Relaxed point defects in CsScZnSeS2 (Cmc21)

Each is one defect in a periodic cell, named by the atoms that it adds and removes. Nearby atoms may have rearranged, and its site needn't be the most stable one. Unless it was free, the lattice is the bulk crystal's, which may come from another functional.

P in place of one S atom (Cs8PS15Sc8Se8Zn8, charge -1), loosely relaxed in r2SCAN:
48
Lattice="5.8533 -7.8456 0 3.9022 0 -10.2332 9.7555 7.8456 0" pbc="T T T"
Se 5.842 -1.804 -9.757
Se 9.748 -1.797 -9.773
Se 13.658 -1.805 -9.752
Se 11.704 6.039 -9.756
S 9.742 -7.065 -7.718
Zn 5.845 -0.575 -7.681
Zn 13.652 -0.577 -7.68
Zn 17.552 -0.581 -7.682
S 7.799 0.76 -7.731
S 11.706 0.772 -7.731
S 15.604 0.782 -7.715
Cs 9.754 3.737 -7.67
Cs 13.66 3.746 -7.659
Cs 7.799 -4.08 -7.65
Cs 11.722 -4.093 -7.646
Zn 9.763 -0.682 -7.611
S 5.815 -1.69 -5.676
S 13.698 -1.686 -5.67
S 11.705 6.186 -5.657
P 9.761 -1.779 -5.6
Sc 7.879 -0.112 -5.172
Sc 11.634 -0.106 -5.182
Sc 3.925 -0.019 -5.138
Sc 15.588 -0.014 -5.148
Se 7.802 -6.04 -4.636
Se 5.853 1.809 -4.638
Se 9.757 1.824 -4.633
Se 13.661 1.824 -4.635
Cs 5.87 -3.727 -2.577
Cs 9.762 -3.721 -2.579
S 3.906 -0.762 -2.591
S 7.8 -0.751 -2.564
S 11.725 -0.758 -2.561
S 15.61 -0.758 -2.588
Zn 1.958 0.592 -2.56
Zn 5.855 0.605 -2.566
Zn 9.76 0.587 -2.572
Zn 13.654 0.611 -2.568
Cs 7.799 4.108 -2.588
Cs 11.717 4.101 -2.569
S 7.806 -6.154 -0.544
S 5.85 1.705 -0.542
S 9.762 1.695 -0.548
S 13.668 1.696 -0.537
Sc 5.857 -7.797 -0.031
Sc 7.791 0.047 -0.017
Sc 11.703 0.044 -0.042
Sc 3.917 0.051 -0.003

P in place of one S atom (Cs8PS15Sc8Se8Zn8, charge +1), loosely relaxed in r2SCAN:
48
Lattice="5.8533 -7.8456 0 3.9022 0 -10.2332 9.7555 7.8456 0" pbc="T T T"
Sc 7.774 0.062 -10.219
Sc 11.688 0.062 -10.231
Se 5.834 -1.809 -9.787
Se 13.666 -1.789 -9.806
Se 11.717 6.03 -9.758
Se 9.733 -1.765 -9.659
S 9.732 -7.073 -7.7
Cs 7.785 -4.115 -7.736
Cs 11.704 -4.103 -7.75
Zn 5.787 -0.62 -7.717
Zn 13.728 -0.617 -7.734
Zn 17.568 -0.606 -7.692
S 7.687 0.785 -7.705
S 11.817 0.777 -7.719
S 15.639 0.766 -7.715
Cs 9.776 3.691 -7.749
Cs 13.661 3.727 -7.729
Zn 9.749 -0.506 -7.627
S 5.719 -1.764 -5.693
S 13.796 -1.781 -5.715
S 11.707 6.155 -5.652
P 9.75 -1.108 -5.395
Sc 12.112 -0.083 -5.161
Sc 7.394 -0.064 -5.136
Sc 3.82 -0.027 -5.136
Sc 15.689 -0.032 -5.15
Se 9.759 1.207 -4.827
Se 7.796 -6.016 -4.647
Se 5.765 1.89 -4.597
Se 13.736 1.869 -4.618
S 7.701 -0.752 -2.551
S 11.828 -0.785 -2.571
S 15.629 -0.767 -2.6
S 3.878 -0.745 -2.577
Zn 1.942 0.611 -2.553
Cs 11.716 4.089 -2.555
Cs 5.849 -3.717 -2.47
Cs 9.736 -3.7 -2.517
Zn 9.772 0.402 -2.507
Zn 5.791 0.641 -2.5
Zn 13.72 0.628 -2.532
Cs 7.828 4.062 -2.52
S 9.782 1.669 -0.619
S 7.784 -6.15 -0.539
S 5.831 1.721 -0.491
S 13.68 1.719 -0.528
Sc 5.849 -7.802 -0.029
Sc 11.756 0.042 -0.039

P in place of one S atom (Cs8PS15Sc8Se8Zn8, atomic moments summing to 0.5 μB), loosely relaxed in r2SCAN:
48
Lattice="5.8533 -7.8456 0 3.9022 0 -10.2332 9.7555 7.8456 0" pbc="T T T"
Se 9.741 -1.801 -9.756
Se 11.709 6.057 -9.756
Se 13.64 -1.825 -9.748
Se 5.818 -1.747 -9.696
Cs 7.783 -4.089 -7.691
Cs 11.729 -4.093 -7.675
Zn 9.777 -0.608 -7.671
Zn 13.65 -0.608 -7.673
Zn 17.567 -0.589 -7.652
P 3.927 0.655 -7.706
S 15.587 0.747 -7.703
S 7.867 0.793 -7.683
S 11.712 0.762 -7.699
Cs 13.667 3.748 -7.651
Cs 9.766 3.755 -7.661
Zn 5.948 -0.545 -7.609
S 13.65 -1.701 -5.651
S 5.905 -1.704 -5.625
S 9.771 -1.687 -5.644
S 11.684 6.114 -5.632
Sc 15.607 -0.061 -5.155
Sc 3.908 -0.099 -5.14
Sc 7.834 -0.03 -5.113
Sc 11.715 -0.04 -5.136
Se 7.825 -6.062 -4.67
Se 5.852 1.785 -4.629
Se 9.773 1.81 -4.611
Se 13.665 1.806 -4.643
Cs 5.878 -3.75 -2.569
Cs 9.765 -3.749 -2.576
S 7.815 -0.767 -2.571
S 11.716 -0.771 -2.581
S 15.612 -0.757 -2.604
Zn 1.979 0.58 -2.582
Zn 13.653 0.599 -2.569
Cs 7.811 4.099 -2.558
S 3.915 -0.786 -2.54
Zn 5.856 0.583 -2.547
Zn 9.767 0.585 -2.543
Cs 11.71 4.112 -2.518
S 7.823 -6.13 -0.584
S 13.634 1.702 -0.553
S 5.865 1.689 -0.529
S 9.756 1.683 -0.528
Sc 5.832 -7.751 -0.081
Sc 7.809 0.036 -0.016
Sc 11.693 0.025 -0.016
Sc 3.905 0.07 -0.024

P in place of one S atom (Cs8PS15Sc8Se8Zn8, charge +3), loosely relaxed in r2SCAN:
48
Lattice="5.8533 -7.8456 0 3.9022 0 -10.2332 9.7555 7.8456 0" pbc="T T T"
Sc 7.81 0.111 -10.176
Se 9.748 -1.73 -9.765
Se 13.666 -1.731 -9.808
Se 11.767 6.118 -9.799
Se 5.748 -1.685 -9.713
Cs 7.791 -4.075 -7.911
Cs 11.769 -3.947 -7.777
Cs 9.725 3.708 -7.794
Cs 13.647 3.721 -7.772
Zn 17.266 -0.821 -7.702
Zn 9.785 -0.544 -7.691
Zn 13.629 -0.532 -7.745
S 7.766 0.797 -7.652
S 11.699 0.831 -7.736
S 15.636 0.792 -7.733
Zn 6.116 -0.793 -7.611
P 9.785 -6.306 -6.107
S 5.967 -1.865 -5.655
S 9.8 -1.668 -5.685
S 13.632 -1.642 -5.724
S 11.617 6.03 -5.709
Sc 15.498 -0.052 -5.273
Sc 11.707 0.045 -5.192
Sc 7.929 -0.106 -5.133
Sc 3.926 -0.692 -4.901
Se 7.954 -6.011 -4.739
Se 5.714 1.803 -4.684
Se 9.693 1.842 -4.679
Se 13.726 1.871 -4.701
S 15.642 -0.716 -2.717
S 7.776 -0.701 -2.624
S 11.716 -0.679 -2.638
Zn 2.067 0.556 -2.611
Zn 9.738 0.661 -2.583
Zn 13.634 0.683 -2.636
Cs 7.77 4.141 -2.578
Cs 5.933 -3.775 -2.48
Cs 9.772 -3.633 -2.549
Zn 5.767 0.506 -2.534
Cs 11.671 4.025 -2.514
S 3.884 -0.917 -2.434
S 7.796 -6.153 -0.62
S 5.807 1.73 -0.617
S 9.759 1.742 -0.568
S 13.716 1.711 -0.576
Sc 15.603 0.046 -0.357
Sc 11.689 0.089 -0.125
Sc 7.806 0.115 -0.04

P in place of one S atom (Cs8PS15Sc8Se8Zn8, charge +2, atomic moments summing to 0.6 μB), loosely relaxed in r2SCAN:
48
Lattice="5.8533 -7.8456 0 3.9022 0 -10.2332 9.7555 7.8456 0" pbc="T T T"
Sc 7.779 0.102 -10.156
Se 9.738 -1.728 -9.784
Se 13.688 -1.72 -9.833
Se 11.755 6.112 -9.787
Se 5.745 -1.64 -9.589
Cs 11.826 -3.85 -7.832
Cs 9.731 3.685 -7.786
Cs 7.815 -4.02 -7.719
Zn 17.236 -0.833 -7.685
Zn 9.78 -0.554 -7.7
Zn 13.648 -0.544 -7.74
S 7.805 0.785 -7.657
S 11.709 0.815 -7.743
S 15.631 0.799 -7.725
Cs 13.665 3.733 -7.725
Zn 5.781 -0.495 -7.488
P 4.356 1.329 -6.61
S 9.826 -1.681 -5.692
S 13.652 -1.636 -5.713
S 11.612 6.003 -5.705
S 5.939 -1.823 -5.594
Sc 7.917 -0.127 -5.16
Sc 11.724 0.027 -5.182
Sc 15.547 -0.008 -5.211
Sc 3.849 -0.548 -4.924
Se 5.749 1.758 -4.823
Se 7.905 -6.165 -4.719
Se 9.719 1.828 -4.666
Se 13.692 1.86 -4.663
S 15.609 -0.762 -2.656
Cs 9.747 -3.682 -2.627
S 7.784 -0.711 -2.624
S 11.715 -0.704 -2.621
Zn 5.757 0.475 -2.577
Zn 2.002 0.586 -2.585
Zn 9.749 0.644 -2.581
Zn 13.642 0.651 -2.601
Cs 7.76 4.127 -2.606
Cs 5.921 -3.778 -2.542
Cs 11.68 4.047 -2.454
S 3.857 -0.894 -2.445
S 5.804 1.72 -0.663
S 7.781 -6.135 -0.591
S 9.756 1.743 -0.569
S 13.715 1.708 -0.548
Sc 15.618 0.038 -0.304
Sc 7.8 0.11 -0.055
Sc 11.698 0.102 -0.109
